Relaxed crystal structures

NaH3S2 (C2/m), relaxed in r2SCAN+rVV10:
{"group": "C2/m", "cell": {"a": 10.406, "b": 10.823, "c": 4.892, "beta": 112.34}, "sites": [["Na", "4g", 0, 0.1645, 0], ["H", "4i", 0.247, 0, 0.9179], ["H", "8j", 0.1062, 0.3739, 0.6124], ["S", "4h", 0, 0.2879, 0.5], ["S", "4i", 0.2197, 0, 0.1654]]}

Si2H2S (Cmcm), relaxed in r2SCAN+rVV10:
{"group": "Cmcm", "cell": {"a": 8.307, "b": 11.063, "c": 3.915}, "sites": [["Si", "8g", 0.2019, 0.0591, 0.25], ["H", "8g", 0.3447, 0.1406, 0.25], ["S", "4c", 0, 0.1819, 0.25]]}

Si3H6S (P1), relaxed in r2SCAN+rVV10:
{"group": "P1", "cell": {"a": 7.373, "b": 5.572, "c": 4.004, "alpha": 90.17, "beta": 90.26, "gamma": 68.22}, "sites": [["Si", "1a", 0.9743, 0.1203, 0], ["Si", "1a", 0.0094, 0.8794, 0.4995], ["Si", "1a", 0.4576, 0.9494, 0.1008], ["S", "1a", 0.2023, 0.2771, -0.0169], ["H", "1a", 0.7921, 0.356, -0.0019], ["H", "1a", 0.8868, 0.7186, 0.4921], ["H", "1a", 0.2178, 0.7034, 0.4989], ["H", "1a", 0.4872, 0.916, 0.4649], ["H", "1a", 0.6237, 0.006, -0.0378], ["H", "1a", 0.4502, 0.7077, -0.0425]]}

Na3HSe (Pm-3m), relaxed in r2SCAN+rVV10:
{"group": "Pm-3m", "cell": {"a": 4.475}, "sites": [["H", "1a", 0, 0, 0], ["Se", "1b", 0.5, 0.5, 0.5], ["Na", "3d", 0.5, 0, 0]]}

Na3HTe (Pm-3m), relaxed in r2SCAN+rVV10:
{"group": "Pm-3m", "cell": {"a": 4.696}, "sites": [["H", "1a", 0, 0, 0], ["Te", "1b", 0.5, 0.5, 0.5], ["Na", "3d", 0.5, 0, 0]]}

Na6H2TeS (P4/mmm), relaxed in r2SCAN+rVV10:
{"group": "P4/mmm", "cell": {"a": 4.538, "c": 9.065}, "sites": [["Te", "1c", 0.5, 0.5, 0], ["S", "1d", 0.5, 0.5, 0.5], ["Na", "1a", 0, 0, 0], ["Na", "1b", 0, 0, 0.5], ["Na", "4i", 0, 0.5, 0.2658], ["H", "2g", 0, 0, 0.2601]]}

Na6H2TeS (Fm-3m), relaxed in r2SCAN:
{"group": "Fm-3m", "cell": {"a": 9.133}, "sites": [["Te", "4a", 0, 0, 0], ["S", "4b", 0.5, 0.5, 0.5], ["H", "8c", 0.25, 0.25, 0.25], ["Na", "24d", 0, 0.25, 0.25]]}

Na6H2TeS (Fm-3m), relaxed in r2SCAN+rVV10:
{"group": "Fm-3m", "cell": {"a": 9.088}, "sites": [["Te", "4a", 0, 0, 0], ["S", "4b", 0.5, 0.5, 0.5], ["H", "8c", 0.25, 0.25, 0.25], ["Na", "24d", 0, 0.25, 0.25]]}

Na6H2TeS (I-42m), relaxed in r2SCAN+rVV10:
{"group": "I-42m", "cell": {"a": 6.43, "c": 9.261}, "sites": [["Na", "4c", 0, 0.5, 0], ["Na", "8i", 0.2091, 0.2091, 0.2719], ["H", "4d", 0, 0.5, 0.25], ["Te", "2a", 0, 0, 0], ["S", "2b", 0, 0, 0.5]]}

Na3HS (R-3c), relaxed in r2SCAN:
{"group": "R-3c", "cell": {"a": 6.336, "c": 14.959}, "sites": [["Na", "18e", 0.4406, 0, 0.25], ["H", "6b", 0, 0, 0], ["S", "6a", 0, 0, 0.25]]}

K3HS (R-3c), relaxed in r2SCAN:
{"group": "R-3c", "cell": {"a": 7.397, "c": 16.89}, "sites": [["K", "18e", 0.4199, 0, 0.25], ["H", "6b", 0, 0, 0], ["S", "6a", 0, 0, 0.25]]}

KNaS (P4/nmm), relaxed in r2SCAN:
{"group": "P4/nmm", "origin": 2, "cell": {"a": 4.571, "c": 7.401}, "sites": [["Na", "2a", 0.75, 0.25, 0], ["K", "2c", 0.25, 0.25, 0.6457], ["S", "2c", 0.25, 0.25, 0.217]]}

Na3HTe (P63/mmc), relaxed in r2SCAN:
{"group": "P6_3/mmc", "cell": {"a": 6.668, "c": 5.504}, "sites": [["H", "2a", 0, 0, 0], ["Te", "2d", "1/3", "2/3", 0.75], ["Na", "6h", 0.1625, 0.325, 0.25]]}

Na3HTe (P63/mmc), relaxed in r2SCAN+rVV10:
{"group": "P6_3/mmc", "cell": {"a": 6.632, "c": 5.471}, "sites": [["H", "2a", 0, 0, 0], ["Te", "2d", "1/3", "2/3", 0.75], ["Na", "6h", 0.1628, 0.3256, 0.25]]}
